Relaxed crystal structures

Ag3Ge2 (P-6m2), relaxed in r2SCAN:
{"group": "P-6m2", "cell": {"a": 2.896, "c": 12.327}, "sites": [["Ag", "1a", 0, 0, 0], ["Ag", "2h", "1/3", "2/3", 0.1931], ["Ge", "2g", 0, 0, 0.3889]]}

Ag3Ge2 (Pmma), relaxed in r2SCAN:
{"group": "Pmma", "cell": {"a": 4.018, "b": 4.049, "c": 24.274}, "sites": [["Ge", "2e", 0.25, 0, 0.0293], ["Ge", "2f", 0.25, 0.5, 0.0875], ["Ge", "2f", 0.75, 0.5, 0.1465], ["Ge", "2e", 0.75, 0, 0.2059], ["Ag", "2e", 0.25, 0, 0.2767], ["Ag", "2f", 0.75, 0.5, 0.2864], ["Ag", "2e", 0.75, 0, 0.3694], ["Ag", "2f", 0.25, 0.5, 0.3702], ["Ag", "2e", 0.25, 0, 0.4567], ["Ag", "2f", 0.75, 0.5, 0.4568]]}

Ag3Ge2 (Cmcm), relaxed in r2SCAN:
{"group": "Cmcm", "cell": {"a": 4.022, "b": 47.394, "c": 4.064}, "sites": [["Ge", "4c", 0, 0.0149, 0.25], ["Ge", "4c", 0.5, 0.045, 0.25], ["Ge", "4c", 0.5, 0.0762, 0.75], ["Ge", "4c", 0, 0.1107, 0.75], ["Ag", "4c", 0.5, 0.1192, 0.25], ["Ag", "4c", 0, 0.1605, 0.25], ["Ag", "4c", 0.5, 0.1625, 0.75], ["Ag", "4c", 0, 0.2062, 0.75], ["Ag", "4c", 0.5, 0.2052, 0.25], ["Ag", "4c", 0, 0.2498, 0.25]]}

Ag3Ge2 (C2/m), relaxed in r2SCAN:
{"group": "C2/m", "cell": {"a": 34.724, "b": 3.972, "c": 5.89, "beta": 91.27}, "sites": [["Ag", "4i", 0.1441, 0, 0.0936], ["Ag", "4i", 0.146, 0, 0.6159], ["Ag", "4i", 0.2285, 0, 0.1225], ["Ag", "4i", 0.2286, 0, 0.621], ["Ag", "4i", 0.3131, 0, 0.1328], ["Ag", "4i", 0.3141, 0, 0.6373], ["Ge", "4i", 0.0273, 0, 0.6358], ["Ge", "4i", 0.0835, 0, 0.3874], ["Ge", "4i", 0.4135, 0, 0.8649], ["Ge", "4i", 0.471, 0, 0.1215]]}

Ag3Ge2 (P-3m1), relaxed in r2SCAN:
{"group": "P-3m1", "cell": {"a": 4.676, "c": 5.202}, "sites": [["Ag", "1a", 0, 0, 0], ["Ag", "2d", "1/3", "2/3", 0.6132], ["Ge", "2d", "1/3", "2/3", 0.1188]]}

Ag3Ge2 (Cmcm), relaxed in r2SCAN:
{"group": "Cmcm", "cell": {"a": 3.959, "b": 24.688, "c": 4.141}, "sites": [["Ag", "4c", 0, 0.0486, 0.25], ["Ag", "4c", 0.5, 0.0387, 0.75], ["Ge", "4c", 0, 0.1163, 0.75], ["Ge", "4c", 0.5, 0.1756, 0.75], ["Ag", "4c", 0, 0.2622, 0.75]]}

Ag3Ge2 (Imma), relaxed in r2SCAN:
{"group": "Imma", "cell": {"a": 4.008, "b": 4.058, "c": 48.495}, "sites": [["Ag", "4e", 0, 0.25, 0.0216], ["Ag", "4e", 0, 0.25, 0.1069], ["Ag", "4e", 0, 0.25, 0.4352], ["Ag", "4e", 0, 0.25, 0.5217], ["Ag", "4e", 0, 0.25, 0.6113], ["Ag", "4e", 0, 0.25, 0.9346], ["Ge", "4e", 0, 0.25, 0.1767], ["Ge", "4e", 0, 0.25, 0.2937], ["Ge", "4e", 0, 0.25, 0.7353], ["Ge", "4e", 0, 0.25, 0.853]]}

Ag3Ge2 (Imma), relaxed in r2SCAN:
{"group": "Imma", "cell": {"a": 4.045, "b": 4.052, "c": 191.327}, "sites": [["Ag", "4e", 0, 0.75, 0.0055], ["Ag", "4e", 0.5, 0.25, 0.0055], ["Ag", "4e", 0, 0.25, 0.0164], ["Ag", "4e", 0.5, 0.75, 0.0164], ["Ag", "4e", 0, 0.75, 0.0273], ["Ag", "4e", 0.5, 0.25, 0.0273], ["Ag", "4e", 0, 0.25, 0.0383], ["Ag", "4e", 0.5, 0.75, 0.0383], ["Ag", "4e", 0, 0.75, 0.0492], ["Ag", "4e", 0.5, 0.25, 0.0492], ["Ag", "4e", 0, 0.25, 0.0601], ["Ag", "4e", 0.5, 0.75, 0.0602], ["Ag", "4e", 0, 0.75, 0.0711], ["Ag", "4e", 0.5, 0.25, 0.0711], ["Ag", "4e", 0, 0.25, 0.082], ["Ag", "4e", 0.5, 0.75, 0.082], ["Ag", "4e", 0, 0.75, 0.093], ["Ag", "4e", 0.5, 0.25, 0.0929], ["Ag", "4e", 0, 0.25, 0.1039], ["Ag", "4e", 0.5, 0.75, 0.1039], ["Ag", "4e", 0, 0.75, 0.1149], ["Ag", "4e", 0.5, 0.25, 0.1148], ["Ag", "4e", 0, 0.25, 0.1253], ["Ag", "4e", 0.5, 0.75, 0.1266], ["Ge", "4e", 0, 0.75, 0.1355], ["Ge", "4e", 0, 0.25, 0.143], ["Ge", "4e", 0.5, 0.25, 0.1505], ["Ge", "4e", 0.5, 0.75, 0.1578], ["Ge", "4e", 0, 0.75, 0.1652], ["Ge", "4e", 0, 0.25, 0.1726], ["Ge", "4e", 0.5, 0.25, 0.18], ["Ge", "4e", 0.5, 0.75, 0.1873], ["Ge", "4e", 0, 0.75, 0.1947], ["Ge", "4e", 0, 0.25, 0.2021], ["Ge", "4e", 0.5, 0.25, 0.2095], ["Ge", "4e", 0.5, 0.75, 0.2168], ["Ge", "4e", 0, 0.75, 0.2242], ["Ge", "4e", 0, 0.25, 0.2316], ["Ge", "4e", 0.5, 0.25, 0.2389], ["Ge", "4e", 0.5, 0.75, 0.2463]]}

Ag3Ge2 (Pmma), relaxed in r2SCAN:
{"group": "Pmma", "cell": {"a": 4.04, "b": 4.047, "c": 48.078}, "sites": [["Ag", "2e", 0.25, 0, 0.0218], ["Ag", "2e", 0.25, 0, 0.1091], ["Ag", "2e", 0.25, 0, 0.1964], ["Ag", "2e", 0.25, 0, 0.7569], ["Ag", "2e", 0.25, 0, 0.8473], ["Ag", "2e", 0.25, 0, 0.9345], ["Ag", "2f", 0.25, 0.5, 0.0654], ["Ag", "2f", 0.25, 0.5, 0.1526], ["Ag", "2f", 0.25, 0.5, 0.2382], ["Ag", "2f", 0.25, 0.5, 0.804], ["Ag", "2f", 0.25, 0.5, 0.891], ["Ag", "2f", 0.25, 0.5, 0.9781], ["Ge", "2e", 0.25, 0, 0.2788], ["Ge", "2e", 0.25, 0, 0.3972], ["Ge", "2e", 0.25, 0, 0.5147], ["Ge", "2e", 0.25, 0, 0.6322], ["Ge", "2f", 0.25, 0.5, 0.3088], ["Ge", "2f", 0.25, 0.5, 0.4266], ["Ge", "2f", 0.25, 0.5, 0.544], ["Ge", "2f", 0.25, 0.5, 0.6616]]}
